Relaxed structures from a DFT study of W at the (11-24)[1-100] symmetric tilt grain boundary in hcp Ru

They can include metastable forms and reference structures, such as a clean host or a free molecule. Learned potentials proposed many of the starting structures, and made any amorphous part.

A bicrystal and its third vector (Ru119W), relaxed in r2SCAN:
120
Lattice="4.6836 -6.8859 -0.0037 4.6836 6.8859 -0.0027 -0.0175 0.0019 25.78" pbc="T T T"
Ru 4.29 -2.731 0.003
Ru 2.737 0.713 0.001
Ru 7.419 0.712 0
Ru 4.29 4.155 0
Ru 5.075 -5.182 1.16
Ru 1.952 -1.742 1.165
Ru 6.635 -1.739 1.159
Ru 5.076 1.705 1.162
Ru 4.276 -0.719 1.782
Ru 2.75 2.723 1.777
Ru 7.434 2.724 1.781
Ru 4.277 6.167 1.778
Ru 5.042 -3.055 2.615
Ru 1.983 0.389 2.618
Ru 6.667 0.388 2.616
Ru 5.042 3.833 2.618
Ru 4.255 -5.44 3.565
Ru 2.768 -1.997 3.564
Ru 7.455 -1.995 3.556
Ru 4.257 1.446 3.559
Ru 5.073 -0.934 4.338
Ru 1.954 2.509 4.336
Ru 6.638 2.506 4.343
Ru 5.073 5.954 4.334
Ru 4.302 -3.317 5.194
Ru 2.724 0.127 5.187
Ru 7.403 0.121 5.194
Ru 4.303 3.57 5.192
Ru 5.078 -5.691 6.005
Ru 1.944 -2.246 6.009
Ru 6.627 -2.247 6.002
Ru 5.08 1.197 6.009
Ru 4.292 -1.195 6.877
Ru 2.732 2.246 6.884
Ru 7.419 2.246 6.873
Ru 4.292 5.691 6.874
Ru 5.07 -3.567 7.698
Ru 1.957 -0.13 7.695
Ru 6.642 -0.14 7.707
Ru 5.064 3.313 7.702
Ru 4.295 -5.952 8.546
Ru 4.3 0.942 8.54
Ru 2.733 -2.514 8.551
Ru 7.407 -2.518 8.554
Ru 5.11 -1.448 9.328
Ru 1.907 1.992 9.34
Ru 6.598 2.002 9.318
Ru 5.109 5.439 9.321
Ru 2.692 -0.397 10.247
Ru 4.335 -3.832 10.271
Ru 7.386 -0.385 10.26
Ru 4.323 3.054 10.268
Ru 5.086 -6.167 11.108
Ru 1.93 -2.73 11.109
Ru 5.095 0.708 11.104
W 6.635 -2.759 11.25
Ru 4.263 -1.682 11.738
Ru 2.746 1.69 11.732
Ru 7.407 1.744 11.725
Ru 4.323 5.198 11.724
Ru 5.051 -4.173 12.885
Ru 1.93 -0.717 12.905
Ru 6.605 -0.684 12.894
Ru 5.053 2.731 12.88
Ru 4.259 -1.711 14.062
Ru 2.696 1.74 14.059
Ru 7.378 1.748 14.054
Ru 4.253 5.175 14.056
Ru 5.06 -6.176 14.674
Ru 1.899 -2.722 14.681
Ru 6.586 -2.725 14.656
Ru 5.057 0.72 14.681
Ru 4.293 -3.835 15.514
Ru 2.671 -0.386 15.513
Ru 7.352 -0.385 15.51
Ru 4.289 3.054 15.515
Ru 5.079 -1.445 16.451
Ru 1.88 1.999 16.458
Ru 6.563 1.996 16.456
Ru 5.079 5.439 16.452
Ru 4.26 -5.954 17.234
Ru 2.699 -2.511 17.234
Ru 7.38 -2.511 17.227
Ru 4.26 0.931 17.232
Ru 5.032 -3.569 18.082
Ru 1.925 -0.127 18.088
Ru 6.609 -0.126 18.082
Ru 5.031 3.317 18.085
Ru 4.255 -1.195 18.904
Ru 2.703 2.247 18.902
Ru 7.386 2.247 18.902
Ru 4.255 5.689 18.901
Ru 5.044 -5.688 19.769
Ru 1.912 -2.245 19.776
Ru 6.595 -2.244 19.77
Ru 5.045 1.198 19.773
Ru 4.268 -3.314 20.593
Ru 2.689 0.128 20.59
Ru 7.373 0.128 20.591
Ru 4.268 3.571 20.589
Ru 5.039 -0.93 21.441
Ru 1.918 2.513 21.445
Ru 6.602 2.513 21.446
Ru 5.038 5.957 21.444
Ru 4.22 -5.437 22.222
Ru 2.736 -1.995 22.223
Ru 7.42 -1.995 22.217
Ru 4.22 1.448 22.22
Ru 5.008 -3.052 23.16
Ru 1.948 0.391 23.163
Ru 6.632 0.392 23.164
Ru 5.009 3.834 23.164
Ru 4.241 -0.717 24.002
Ru 2.716 2.726 24
Ru 7.399 2.727 24.001
Ru 4.241 6.169 23.999
Ru 5.041 -5.179 24.615
Ru 1.915 -1.734 24.621
Ru 6.599 -1.735 24.615
Ru 5.041 1.707 24.618

A bicrystal and its third vector (Ru59W), relaxed in r2SCAN:
60
Lattice="4.6836 0 -0.0069 0 6.8859 0.0002 -0.0381 0.0006 25.7823" pbc="T T T"
Ru 2.738 0.713 0
Ru 4.294 4.155 -0.001
Ru 0.398 1.704 1.163
Ru 1.96 5.141 1.163
Ru 2.756 2.724 1.777
Ru 4.285 6.168 1.773
Ru 1.99 0.389 2.615
Ru 0.364 3.833 2.619
Ru 4.264 1.449 3.559
Ru 2.776 4.893 3.559
Ru 1.963 2.505 4.343
Ru 0.398 5.954 4.337
Ru 2.728 0.124 5.188
Ru 4.311 3.572 5.191
Ru 0.402 1.198 6.009
Ru 1.949 4.641 6.004
Ru 2.738 2.249 6.875
Ru 4.302 5.696 6.866
Ru 0.391 3.318 7.707
Ru 1.963 6.746 7.706
Ru 4.306 0.949 8.531
Ru 2.734 4.372 8.555
Ru 1.917 2.003 9.328
Ru 0.431 5.442 9.321
Ru 2.698 6.495 10.234
Ru 4.342 3.063 10.26
Ru 0.413 0.721 11.106
W 1.956 4.116 11.268
Ru 2.744 1.695 11.73
Ru 4.304 5.241 11.732
Ru 0.341 2.72 12.885
Ru 1.899 6.202 12.911
Ru 2.647 1.753 14.062
Ru 4.209 5.17 14.061
Ru 0.331 0.711 14.684
Ru 1.859 4.164 14.668
Ru 4.249 3.051 15.52
Ru 2.627 6.505 15.517
Ru 1.838 1.999 16.464
Ru 0.352 5.44 16.455
Ru 4.217 0.931 17.235
Ru 2.654 4.375 17.236
Ru 0.304 3.317 18.088
Ru 1.881 6.76 18.089
Ru 2.659 2.247 18.907
Ru 4.212 5.69 18.903
Ru 0.317 1.197 19.776
Ru 1.868 4.641 19.778
Ru 2.646 0.128 20.593
Ru 4.224 3.572 20.592
Ru 1.875 2.513 21.448
Ru 0.311 5.956 21.447
Ru 4.177 1.448 22.222
Ru 2.693 4.89 22.223
Ru 1.907 0.39 23.165
Ru 0.282 3.832 23.166
Ru 2.672 2.727 24.004
Ru 4.199 6.167 24.002
Ru 0.315 1.705 24.62
Ru 1.872 5.152 24.621
